Relaxed structures: R-3m CsICl2(01-12) on F-43m GaAs(110)

2 cells of CsICl2(01-12) on 3 of GaAs(110), with [01-1-1] along [001]; the film is strained by +3.8% and −3.9% in the plane and +0.5% along its normal. The learned potential PET-MAD placed the film on the substrate, for up to three pairs of terminations. DFT then relaxed up to 6 Å on each side of the interface, with the rest of the substrate held and the rest of the film rigid, and the same atoms of each slab alone.

The interface (36 As, 20 Cl, 10 Cs, 36 Ga and 10 I atoms), relaxed in r2SCAN+rVV10:
112
Lattice="0 5.6497 0 -11.9848 0 0 0 0 57.6" pbc="T T F"
As -7.998 1.229 6.578
As -4.003 1.229 6.578
As -0.008 1.229 6.578
Ga -9.995 2.421 7.247
Ga -6 2.421 7.247
Ga -2.005 2.421 7.247
Ga -7.991 0.015 8.731
Ga -3.996 0.015 8.731
Ga -0.001 0.015 8.731
As -9.99 4.246 8.831
As -5.995 4.246 8.831
As -2 4.246 8.831
As -7.991 1.387 10.797
As -3.996 1.387 10.797
As -0.001 1.387 10.797
Ga -9.987 2.811 10.829
Ga -5.992 2.811 10.829
Ga -1.998 2.811 10.829
Ga -7.99 0 12.811
Ga -3.995 0 12.811
Ga 0 0 12.811
As -9.987 4.237 12.811
As -5.992 4.237 12.811
As -1.997 4.237 12.811
As -7.99 1.412 14.808
As -3.995 1.412 14.808
As 0 1.412 14.808
Ga -9.987 2.825 14.808
Ga -5.992 2.825 14.808
Ga -1.997 2.825 14.808
Ga -7.99 0 16.806
Ga -3.995 0 16.806
Ga 0 0 16.806
As -9.987 4.237 16.806
As -5.992 4.237 16.806
As -1.997 4.237 16.806
As -7.99 1.412 18.803
As -3.995 1.412 18.803
As 0 1.412 18.803
Ga -9.987 2.825 18.803
Ga -5.992 2.825 18.803
Ga -1.997 2.825 18.803
Ga -7.99 0 20.801
Ga -3.995 0 20.801
Ga 0 0 20.801
As -9.987 4.237 20.801
As -5.992 4.237 20.801
As -1.997 4.237 20.801
As -7.99 1.412 22.798
As -3.995 1.412 22.798
As 0 1.412 22.798
Ga -9.987 2.825 22.798
Ga -5.992 2.825 22.798
Ga -1.997 2.825 22.798
Ga -7.946 0.013 24.828
Ga -4.007 0.014 24.798
As -5.984 4.209 24.827
As -2.026 4.229 24.805
As -9.967 4.258 24.762
Ga -0.027 5.621 24.755
As -0.044 1.494 26.691
Ga -9.94 2.76 26.685
As -4.003 1.402 26.809
As -7.949 1.377 26.893
Ga -5.969 2.879 26.912
Ga -2.06 2.897 26.876
Ga -0.239 5.398 28.285
As -10.02 4.376 28.517
Ga -3.996 5.422 28.641
Ga -7.784 5.501 28.869
As -5.921 3.992 29.064
As -2.004 4.05 29.067
Cl -10.353 2.918 30.146
Cl -3.878 1.341 30.48
I -8.2 0.447 31.371
I -3.435 5.442 32.562
Cs -6.401 3.137 33.149
Cs -0.081 3.07 33.161
Cl -3.191 3.91 34.535
Cl -9.261 3.6 34.612
Cl -6.221 0.313 35.294
Cl -0.297 0.3 35.261
Cs -9.253 1.198 36.976
Cs -3.26 1.198 36.976
I -6.256 4.022 36.976
I -0.264 4.022 36.976
Cl -6.267 2.071 38.631
Cl -0.275 2.071 38.631
Cl -9.243 4.037 39.386
Cl -3.251 4.037 39.386
I -9.252 2.08 41.046
I -3.26 2.08 41.046
Cs -6.257 4.906 41.046
Cs -0.264 4.906 41.046
Cl -9.263 0.129 42.701
Cl -3.271 0.129 42.701
Cl -6.247 2.095 43.456
Cl -0.255 2.095 43.456
I -6.256 0.138 45.116
I -0.264 0.138 45.116
Cs -9.253 2.964 45.116
Cs -3.26 2.964 45.116
Cl -6.258 3.849 46.797
Cl -0.266 3.849 46.797
Cl -9.256 0.177 47.593
Cl -3.264 0.177 47.593
Cs -6.261 1.074 49.135
Cs -0.268 1.074 49.135
I -9.264 3.891 49.336
I -3.271 3.891 49.336
Cl -9.255 1.975 50.977
Cl -3.263 1.975 50.977

The strained slab of R-3m CsICl2(01-12) alone (20 Cl, 10 Cs and 10 I atoms), relaxed in r2SCAN+rVV10:
40
Lattice="0 5.6497 0 -11.9848 0 0 0 0 33.6" pbc="T T F"
Cl -9.259 2.169 6.916
Cl -3.266 2.178 6.914
I -9.26 0.257 8.544
I -3.265 0.267 8.544
Cs -6.263 3.086 8.739
Cs -0.271 3.084 8.735
Cl -9.26 3.962 10.297
Cl -3.265 3.973 10.297
Cl -6.261 0.324 11.055
Cl -0.268 0.325 11.056
Cs -9.259 1.213 12.732
Cs -3.267 1.213 12.732
I -6.263 4.037 12.732
I -0.27 4.037 12.732
Cl -6.274 2.086 14.387
Cl -0.281 2.086 14.387
Cl -9.25 4.052 15.141
Cl -3.257 4.052 15.141
I -9.259 2.095 16.802
I -3.267 2.095 16.802
Cs -6.263 4.921 16.802
Cs -0.271 4.921 16.802
Cl -9.27 0.144 18.457
Cl -3.277 0.144 18.457
Cl -6.253 2.11 19.211
Cl -0.261 2.11 19.211
I -6.263 0.153 20.872
I -0.27 0.153 20.872
Cs -9.259 2.979 20.872
Cs -3.267 2.979 20.872
Cl -6.265 3.864 22.552
Cl -0.272 3.864 22.552
Cl -9.263 0.192 23.349
Cl -3.27 0.192 23.349
Cs -6.267 1.089 24.891
Cs -0.275 1.089 24.891
I -9.27 3.906 25.092
I -3.278 3.906 25.092
Cl -9.261 1.99 26.733
Cl -3.269 1.99 26.733
